Relaxed crystal structures

CrP3O9 (P21/c), relaxed in r2SCAN+U:
{"group": "P2_1/c", "cell": {"a": 6.249, "b": 15.288, "c": 8.342, "beta": 105.94}, "sites": [["Cr", "4e", 0.1181, 0.1371, 0.376], ["P", "4e", 0.1498, 0.0444, 0.7208], ["P", "4e", 0.2067, 0.1609, 0.0161], ["P", "4e", 0.4126, 0.6127, 0.208], ["O", "4e", 0.0531, 0.0111, 0.3397], ["O", "4e", 0.0666, 0.1533, 0.1339], ["O", "4e", 0.1621, 0.0744, 0.9051], ["O", "4e", 0.1729, 0.1221, 0.6193], ["O", "4e", 0.183, 0.2377, 0.9047], ["O", "4e", 0.1976, 0.6595, 0.1442], ["O", "4e", 0.3698, 0.5138, 0.2536], ["O", "4e", 0.4339, 0.1124, 0.4002], ["O", "4e", 0.4648, 0.1518, 0.113]]}

Cr7(PO4)6 (P-1), relaxed in r2SCANh:
{"group": "P-1", "cell": {"a": 6.24, "b": 7.986, "c": 9.324, "alpha": 107.5, "beta": 107.86, "gamma": 100.8}, "sites": [["Cr", "1a", 0, 0, 0], ["Cr", "2i", 0.047, 0.709, 0.5257], ["Cr", "2i", 0.3036, 0.8324, 0.3223], ["Cr", "2i", 0.378, 0.462, 0.1071], ["P", "2i", 0.0989, 0.5997, 0.8355], ["P", "2i", 0.2209, 0.1471, 0.7582], ["P", "2i", 0.3949, 0.243, 0.3627], ["O", "2i", 0.0054, 0.1799, 0.6429], ["O", "2i", 0.0788, 0.5488, 0.6561], ["O", "2i", 0.1151, 0.5271, 0.1595], ["O", "2i", 0.1271, 0.7977, 0.9164], ["O", "2i", 0.2024, 0.9468, 0.7], ["O", "2i", 0.2196, 0.2129, 0.9309], ["O", "2i", 0.251, 0.301, 0.4616], ["O", "2i", 0.2761, 0.0394, 0.2422], ["O", "2i", 0.3197, 0.5479, 0.9217], ["O", "2i", 0.3605, 0.7329, 0.5084], ["O", "2i", 0.4357, 0.3602, 0.268], ["O", "2i", 0.4509, 0.2601, 0.7562]]}

Na4CrO5 (I4), relaxed in r2SCAN+U:
{"group": "I4", "cell": {"a": 6.995, "c": 4.853}, "sites": [["Na", "8c", 0.0963, 0.3003, 0], ["Cr", "2a", 0, 0, 0.4412], ["O", "2a", 0, 0, 0.0986], ["O", "8c", 0.0758, 0.2381, 0.5216]]}

Na4CrO5 (P-1), relaxed in r2SCAN+U:
{"group": "P-1", "cell": {"a": 5.902, "b": 8.319, "c": 8.203, "alpha": 63.6, "beta": 76.7, "gamma": 105.66}, "sites": [["Na", "2i", 0.358, 0.019, 0.3322], ["Na", "2i", 0.1884, 0.3114, 0.0871], ["Na", "2i", 0.664, 0.2142, 0.8625], ["Na", "2i", 0.8385, 0.8476, 0.1973], ["Cr", "2i", 0.6896, 0.358, 0.3341], ["O", "2i", 0.2499, 0.058, 0.0836], ["O", "2i", 0.7728, 0.1872, 0.323], ["O", "2i", 0.4644, 0.3655, 0.2484], ["O", "2i", 0.5817, 0.2885, 0.5689], ["O", "2i", 0.9366, 0.577, 0.1916]]}
